Relaxed structures: amorphous Fe74P18Si8

A learned potential made each cell by melting and quenching, and DFT then relaxed it at 0 K.

A cell of the glass, with its volume free (Fe74P18Si8), relaxed in r2SCAN:
100
Lattice="10.5436 0 0 0 10.5436 0 0 0 10.5436" pbc="T T T"
Fe 1.263 8.854 0.045
P 4.191 2.159 0.331
Fe 6.557 8.324 0.405
Fe 2.83 0.305 0.558
P 0.102 3.137 0.577
Fe 9.508 9.884 0.552
Fe 6.384 2.045 0.74
Fe 3.424 4.477 0.742
Fe 7.494 5.724 0.805
Fe 1.053 5.314 0.94
Fe 8.84 1.769 1.022
Fe 5.14 10.507 1.018
P 7.403 10.383 1.291
Fe 2.09 2.514 1.373
P 5.596 4.534 1.447
P 9.614 6.323 1.593
Si 4.477 8.148 1.592
Si 0.754 0.192 1.849
Fe 9.097 3.999 2.023
Fe 8.241 8.118 2.223
Fe 2.694 6.697 2.257
Fe 0.219 8.269 2.274
Fe 6.059 6.644 2.465
Fe 2.494 9.12 2.531
Fe 4.481 2.474 2.597
P 2.217 4.295 2.793
Fe 6.249 9.186 2.877
Fe 9.047 10.417 2.934
Fe 6.446 1.108 3.183
Fe 0.37 2.45 3.212
Fe 6.863 3.877 3.229
Fe 2.537 1.027 3.294
Fe 0.428 5.688 3.283
P 4.412 10.359 3.282
Fe 4.365 4.887 3.37
Si 8.521 2.139 3.475
Fe 8.424 6.079 3.544
Fe 4.337 7.367 4.079
Fe 0.605 10.148 4.192
Fe 9.552 8.131 4.543
Si 6.23 5.741 4.646
Fe 1.537 7.791 4.592
Si 7.203 7.963 4.553
Fe 3.12 3.066 4.758
P 5.336 3.335 4.841
Fe 8.905 4.115 4.754
Fe 2.367 5.503 4.808
Fe 7.755 10.394 4.987
Fe 4.739 1.134 5.098
Fe 2.994 9.743 5.064
Fe 5.479 9.392 5.248
Fe 9.818 1.459 5.345
P 1.565 1.535 5.368
P 10.464 5.979 5.385
Fe 7.177 2.111 5.542
Fe 0.587 3.705 5.46
Fe 8.236 6.384 6.141
Fe 4.314 5.181 6.152
P 3.378 7.518 6.184
P 9.686 9.77 6.164
Fe 6.901 4.332 6.342
Fe 5.812 7.193 6.505
Fe 1.305 10.144 6.672
Fe 10.493 7.687 6.828
P 8.928 3.008 6.893
Si 6.096 0.466 7.024
Fe 3.198 1.158 6.986
Fe 2.352 3.535 7.011
Fe 7.669 8.765 6.99
Fe 4.865 2.845 7.197
Fe 1.943 5.925 7.323
Fe 4.167 9.493 7.301
Fe 8.474 0.755 7.357
Fe 10.244 4.904 7.472
Fe 0.624 1.848 7.694
Si 5.695 5.056 8.179
Fe 2.046 8.255 8.175
Fe 4.207 6.943 8.262
P 9.006 6.859 8.262
Fe 7.954 4.761 8.408
Fe 6.883 2.364 8.471
Fe 10.099 9.272 8.588
Fe 3.613 4.541 8.835
P 5.672 8.721 8.765
P 2.287 10.495 8.808
Fe 6.926 6.914 8.924
Fe 4.825 0.733 9.124
Fe 9.496 2.825 9.094
Fe 2.826 2.276 9.163
Fe 0.469 6.77 9.232
Fe 1.251 4.125 9.283
P 9.234 0.705 9.368
Fe 7.222 10.203 9.433
Si 2.627 6.502 10.016
Fe 3.736 8.822 10.009
Fe 9.565 5.117 10.144
Fe 0.718 1.125 10.167
P 7.77 3.554 10.365
Fe 9.008 7.732 10.364
Fe 5.029 6.26 10.475

A cell of the glass, with its volume free (Fe74P18Si8), relaxed in r2SCAN:
100
Lattice="10.5374 0 0 0 10.5374 0 0 0 10.5374" pbc="T T T"
Fe 8.574 4.446 0.01
Fe 1.544 5.326 0.028
Fe 7.214 6.475 0.127
Fe 3.924 3.845 0.21
P 4.761 5.944 0.337
Fe 2.771 1.198 0.463
Fe 0.2 3.373 0.67
P 6.629 8.728 0.74
Fe 9.195 1.551 1.128
Fe 6.298 4.124 1.133
P 9.863 8.493 1.098
Fe 4.342 8.116 1.281
Fe 1.595 8.015 1.383
Fe 10.181 6.156 1.494
Fe 5.073 0.048 1.596
P 4.64 2.308 1.629
Fe 0.673 10.316 1.603
Si 2.269 3.448 1.684
Fe 2.933 6.013 1.9
P 2.883 9.838 1.949
Fe 8.224 10.064 1.89
Fe 6.896 1.868 1.971
P 7.923 5.518 2.162
Fe 8.104 7.657 2.22
Fe 9.023 3.644 2.47
Fe 5.703 6.113 2.475
Fe 0.462 2.182 2.844
Fe 4.189 4.069 2.946
Fe 2.833 1.401 2.991
Fe 0.837 4.644 3.036
Fe 6.076 8.497 3.069
Fe 10.13 8.397 3.439
P 6.482 0.108 3.497
P 9.953 0.13 3.501
Si 1.36 6.938 3.484
P 4.082 7.323 3.515
Fe 6.866 4.06 3.672
Fe 5.32 1.915 3.884
Fe 4.215 9.841 3.947
Fe 9.596 6.031 4.035
Fe 1.6 9.852 4.042
Fe 8.303 1.599 4.052
Fe 8.06 9.37 4.269
Fe 7.345 6.714 4.402
Fe 2.956 5.533 4.527
Fe 1.904 3.213 4.644
Fe 9.547 3.622 4.937
Fe 5.21 5.97 5.122
Fe 0.455 1.356 5.158
Si 4.366 3.562 5.174
Fe 3.185 1.197 5.361
Fe 3.407 8.173 5.499
Si 0.878 5.167 5.627
Fe 6.892 2.794 5.703
Fe 0.77 7.658 5.704
Fe 6.074 8.419 5.742
P 7.397 4.956 5.812
Si 8.74 7.91 5.836
Fe 9.749 10.012 5.845
Fe 6.88 0.305 5.965
P 4.494 10.179 6.298
Fe 8.928 1.764 6.615
Fe 9.377 5.815 6.556
Fe 1.78 9.885 6.579
Fe 4.986 1.838 6.848
Fe 2.772 6.319 6.829
P 1.752 1.848 6.898
Fe 2.769 3.917 6.911
Fe 0.171 3.406 7.103
Fe 5.396 4.434 7.066
Fe 7.223 6.697 7.388
Si 4.933 6.804 7.367
Fe 8.213 4.049 7.808
P 1.616 8.009 7.9
Fe 9.885 8.476 7.864
Fe 3.747 8.78 7.902
Fe 0.221 0.624 7.971
P 8.369 10.5 8.032
Fe 0.847 5.852 8.11
Fe 6.943 1.982 8.159
Fe 5.871 10.181 8.205
Fe 3.261 0.825 8.278
P 4.31 3.135 8.633
Fe 3.542 5.287 8.886
Si 8.979 6.317 8.971
Fe 7.723 8.469 9.048
Fe 1.852 2.907 9.143
Fe 9.259 2.095 9.195
P 10.347 4.231 9.192
Fe 6.197 4.738 9.285
Fe 5.432 7.717 9.432
Fe 1.705 9.758 9.448
Fe 2.926 7.408 9.825
Fe 0.344 7.604 9.872
Fe 5.199 1.561 9.981
Si 4.154 9.82 9.984
Fe 9.621 10.025 10.002
Fe 7.278 0.223 10.234
P 0.591 1.175 10.295
P 7.356 2.571 10.353

A cell of the glass, with its volume free (Fe74P18Si8), relaxed in r2SCAN:
100
Lattice="10.5793 0 0 0 10.5793 0 0 0 10.5793" pbc="T T T"
P 1.508 1.305 0.053
Fe 1.352 4.018 0.281
P 7.41 4.542 0.254
Fe 3.601 5.59 0.262
Fe 9.665 5.005 0.411
P 6.628 8.027 0.356
Fe 8.798 8.854 0.567
Fe 3.426 2.977 0.669
P 3.045 8.245 0.654
Fe 5.035 9.743 0.653
Fe 9.874 2.66 0.897
Fe 1.44 6.325 0.987
Fe 7.465 2.501 1.224
Si 5.271 1.545 1.297
Fe 0.769 8.763 1.297
Fe 10.199 0.284 1.386
Fe 2.989 0.27 1.457
Fe 4.898 7.17 1.534
Fe 7.426 6.337 1.558
Fe 7.266 0.121 1.682
Fe 5.386 4.324 1.871
Fe 9.75 6.777 2.142
Fe 1.378 2.095 2.238
Si 2.621 4.234 2.459
Fe 6.738 8.497 2.62
Fe 0.228 4.351 2.693
Fe 8.268 4.376 2.672
Fe 2.806 8.765 2.774
Fe 3.858 2.311 2.955
Fe 3.413 6.25 3.107
Fe 9.105 9.047 3.09
Fe 8.984 1.621 3.217
P 1.207 6.91 3.153
Fe 5.047 10.421 3.199
Fe 0.646 10.438 3.448
Fe 6.215 2.06 3.55
P 8.076 6.848 3.738
P 4.699 8.023 3.726
Si 2.805 0.448 3.792
Fe 5.914 5.939 3.76
Si 7.31 10.46 4.08
Fe 4.301 4.207 4.392
Fe 1.749 2.776 4.566
P 7.796 3.31 4.608
Fe 10.138 6.121 4.598
Fe 1.881 5.236 4.812
Fe 10.018 3.59 4.874
P 10.363 1.285 5.036
Fe 2.077 7.795 5.025
Fe 6.511 8.364 5.038
P 0.04 8.817 4.952
Fe 4.085 1.73 5.278
Fe 3.95 9.519 5.277
Fe 7.789 5.382 5.448
Fe 4.187 6.815 5.644
Fe 8.207 1.368 5.779
Fe 8.799 7.857 5.805
Fe 1.608 10.537 5.762
Fe 5.862 0.405 5.988
Fe 6.057 3.147 5.962
P 5.663 5.308 6.186
Fe 3.476 4.163 6.697
Fe 9.901 10.156 6.721
Si 2.311 2.111 6.753
Si 7.587 9.513 6.823
Fe 0.766 4.267 6.854
Fe 0.421 7.536 6.859
Fe 8.734 3.472 7.033
Si 2.238 6.12 7.131
Fe 0.005 1.945 7.223
Fe 5.261 8.747 7.228
Si 9.079 5.986 7.266
Fe 2.916 8.343 7.301
Fe 3.441 0.138 7.418
Fe 6.9 7.1 7.445
P 6.868 2.224 7.815
Fe 4.607 2.284 7.823
P 1.162 9.563 7.873
Fe 6.834 4.655 8.14
Fe 4.411 6.115 8.078
Fe 8.425 0.641 8.217
Fe 9.24 8.387 8.397
Fe 0.239 5.851 8.767
Fe 1.934 2.667 8.91
P 4.967 10.175 8.901
P 10.436 3.614 8.994
P 3.663 4.084 9.11
Fe 7.044 9.266 9.149
Fe 2.009 7.367 9.333
Fe 8.3 2.968 9.449
Fe 4.577 7.959 9.526
Fe 8.172 6.491 9.572
Fe 10.549 10.439 9.557
Fe 2.535 9.859 9.664
Fe 6.435 1.055 9.805
Fe 3.893 1.261 9.849
Fe 5.594 3.324 10.034
Fe 5.86 5.965 10.065
P 10.256 7.263 10.416
P 8.592 0.793 10.463

A cell of the glass, with its volume free (Fe74P18Si8), relaxed in r2SCAN:
100
Lattice="10.5254 0 0 0 10.5254 0 0 0 10.5254" pbc="T T T"
Fe 1.744 7.194 0.187
Fe 4.301 5.758 0.337
Fe 2.682 10.239 0.397
Fe 4.639 1.706 0.511
Fe 1.97 2.452 0.663
Fe 6.056 3.865 0.803
Fe 9.604 1.608 0.977
Fe 10.403 5.614 1.029
Fe 8.673 7.442 1.262
Fe 0.043 9.298 1.272
Fe 8.008 9.801 1.426
P 3.871 3.585 1.477
Fe 8.68 4.028 1.604
Fe 5.431 10.372 1.638
Si 6.866 5.979 1.68
Fe 5.168 7.883 1.682
Fe 2.14 4.973 1.775
P 1.111 0.672 1.977
Fe 7.373 1.817 1.979
Si 0.396 3.38 2.136
P 3.148 6.874 2.054
Fe 2.848 9.034 2.517
Fe 0.789 7.286 2.625
Fe 3.257 0.836 2.786
Fe 4.7 5.261 2.865
Fe 5.137 2.335 2.991
Fe 9.491 0.498 3.15
Fe 6.852 4.162 3.199
Fe 6.958 8.121 3.227
Fe 8.858 5.953 3.347
Si 9.29 8.542 3.273
Fe 2.907 3.533 3.538
Si 4.956 9.625 3.715
Fe 9.223 2.932 3.804
Fe 7.168 10.466 3.754
Fe 0.407 4.8 4.047
Fe 0.879 9.777 3.961
Fe 1.206 1.91 4.123
Fe 2.398 6.074 4.102
P 6.498 6.166 4.24
P 7.101 2.195 4.282
Fe 4.546 7.364 4.264
P 2.255 8.114 4.805
P 3.458 1.801 4.937
Fe 0.083 7.365 4.937
Fe 3.216 10.113 5.243
P 9.988 1.088 5.337
Fe 5.254 3.348 5.283
Fe 7.913 4.564 5.305
P 3.995 5.278 5.301
Fe 8.206 7.208 5.36
Fe 9.026 9.58 5.357
Fe 5.641 0.863 5.544
Fe 6.15 8.764 5.643
Fe 2.372 3.657 5.889
Fe 10.472 3.392 6.027
Si 9.753 5.589 6.248
Fe 8 1.986 6.36
Fe 5.848 6.082 6.402
Fe 1.587 5.862 6.54
Fe 1.082 9.075 6.453
Fe 1.493 1.192 6.565
Fe 3.654 7.644 6.721
P 6.637 3.993 6.982
P 7.987 8.646 7.141
Si 4.636 9.857 7.101
Fe 3.883 1.71 7.218
Fe 4.264 4.334 7.399
Fe 9.985 7.628 7.457
Fe 9.851 10.42 7.531
Fe 6.954 0.129 7.589
Fe 7.9 6.293 7.794
P 10.413 2.365 7.928
Fe 8.653 3.927 7.953
Fe 5.992 8.311 8.137
Fe 2.544 10.006 8.141
Si 1.777 7.636 8.199
Fe 1.88 3.321 8.299
Fe 6.077 2.238 8.359
Fe 0.106 5.399 8.548
P 4.853 6.463 8.467
Fe 2.822 5.745 8.792
Fe 8.672 1.585 8.866
Fe 6.215 4.678 9.025
Fe 4.82 0.104 9.264
P 2.986 1.46 9.316
Fe 8.277 8.465 9.415
Fe 0.572 9.133 9.37
Fe 0.766 0.992 9.517
Fe 3.946 3.598 9.632
Fe 3.793 8.31 9.698
P 10.028 7.19 9.879
P 7.819 3.134 10.129
Fe 10.18 3.457 10.051
Fe 8.362 5.442 10.075
Fe 6.365 6.864 10.116
P 9.278 10.372 10.06
P 1.608 4.615 10.229
Fe 6.976 0.859 10.322
Si 6.194 9.111 10.372
